Relaxed structures from a DFT study of the reaction Al(CH3)3* → Al(CH3)2* + CH3* on Al-terminated θ-CuAl2(001) precovered with 21.9 Cu per nm²

They can include metastable forms and reference structures, such as a clean host or a free molecule. Learned potentials proposed many of the starting structures, and made any amorphous part.

A slab (Al64Cu56), relaxed in rev-vdW-DF2 with the first 48 atoms held:
120
Lattice="12.0884 0 0 0 12.0884 0 0 0 27.5" pbc="T T F"
Al 3.979 0.957 6
Al 10.023 0.957 6
Al 0.957 2.065 6
Al 7.001 2.065 6
Al 5.088 3.979 6
Al 11.132 3.979 6
Al 2.065 5.088 6
Al 8.11 5.088 6
Al 3.979 7.001 6
Al 10.023 7.001 6
Al 0.957 8.11 6
Al 7.001 8.11 6
Al 5.088 10.023 6
Al 11.132 10.023 6
Al 2.065 11.132 6
Al 8.11 11.132 6
Cu 0 0 7.218
Cu 6.044 0 7.218
Cu 3.022 3.022 7.218
Cu 9.066 3.022 7.218
Cu 0 6.044 7.218
Cu 6.044 6.044 7.218
Cu 3.022 9.066 7.218
Cu 9.066 9.066 7.218
Al 2.065 0.957 8.435
Al 8.11 0.957 8.435
Al 5.088 2.065 8.435
Al 11.132 2.065 8.435
Al 0.957 3.979 8.435
Al 7.001 3.979 8.435
Al 3.979 5.088 8.435
Al 10.023 5.088 8.435
Al 2.065 7.001 8.435
Al 8.11 7.001 8.435
Al 5.088 8.11 8.435
Al 11.132 8.11 8.435
Al 0.957 10.023 8.435
Al 7.001 10.023 8.435
Al 3.979 11.132 8.435
Al 10.023 11.132 8.435
Cu 0 0 9.653
Cu 6.044 0 9.653
Cu 3.022 3.022 9.653
Cu 9.066 3.022 9.653
Cu 0 6.044 9.653
Cu 6.044 6.044 9.653
Cu 3.022 9.066 9.653
Cu 9.066 9.066 9.653
Al 2.059 5.062 10.605
Al 5.097 10.043 10.636
Al 8.134 5.07 10.745
Al 10.026 0.949 10.842
Al 5.143 3.969 10.82
Al 11.172 3.951 10.85
Al 3.987 7.008 10.827
Al 1.024 8.116 10.786
Al 11.115 10.065 10.778
Al 8.143 11.117 10.819
Al 2.095 11.172 10.849
Al 3.99 0.959 10.866
Al 7.008 2.031 10.87
Al 0.999 2.057 10.908
Al 10.155 7.055 10.871
Al 7.051 8.121 10.901
Cu 9.033 2.983 12.102
Cu 3.084 3.123 12.13
Cu 0.194 6.018 12.134
Cu 6.07 6.091 12.111
Cu 9.154 9.063 12.149
Cu 12.069 12.085 12.1
Cu 3.158 9.169 12.163
Cu 6.101 11.991 12.164
Cu 8.441 6.62 12.618
Cu 11.57 8.506 12.681
Cu 2.73 5.64 12.791
Cu 5.662 9.382 12.841
Al 5.044 1.894 13.239
Al 10.232 4.939 13.241
Al 11.066 1.978 13.284
Al 2.127 1.077 13.358
Al 0.993 3.907 13.395
Al 1.266 10.297 13.369
Al 8 1.198 13.481
Al 7.691 10.527 13.549
Al 7.398 4.497 13.62
Al 4.769 4.653 13.602
Al 4.363 7.453 13.613
Al 4.037 11.18 13.571
Al 1.567 7.566 13.685
Al 10.412 10.601 13.729
Al 9.905 7.566 14.298
Al 7.056 7.889 14.253
Cu 0.048 0.093 14.554
Cu 9.169 3.13 14.612
Cu 3.157 3.303 14.717
Cu 11.947 6.023 14.67
Cu 6.177 0.174 14.886
Cu 0.011 9.079 15.142
Cu 5.75 3.076 15.242
Cu 11.485 3.517 15.235
Cu 2.804 9.069 15.166
Cu 3.376 6.048 15.303
Cu 3.926 1.077 15.371
Cu 5.911 5.91 15.449
Cu 2.179 11.47 15.412
Cu 8.658 11.668 15.447
Cu 1.296 1.956 15.552
Cu 10.373 1.308 15.728
Cu 9.866 5.299 15.769
Cu 6.83 9.905 15.806
Cu 1.473 4.62 15.89
Cu 5.039 8.198 15.864
Cu 9.196 9.262 15.912
Cu 4.52 10.678 15.94
Cu 7.75 1.8 15.991
Cu 7.671 4.389 16.137
Cu 8.151 6.969 16.211
Cu 1.353 7.207 16.177
Cu 10.906 10.97 16.223
Cu 10.847 7.449 16.508
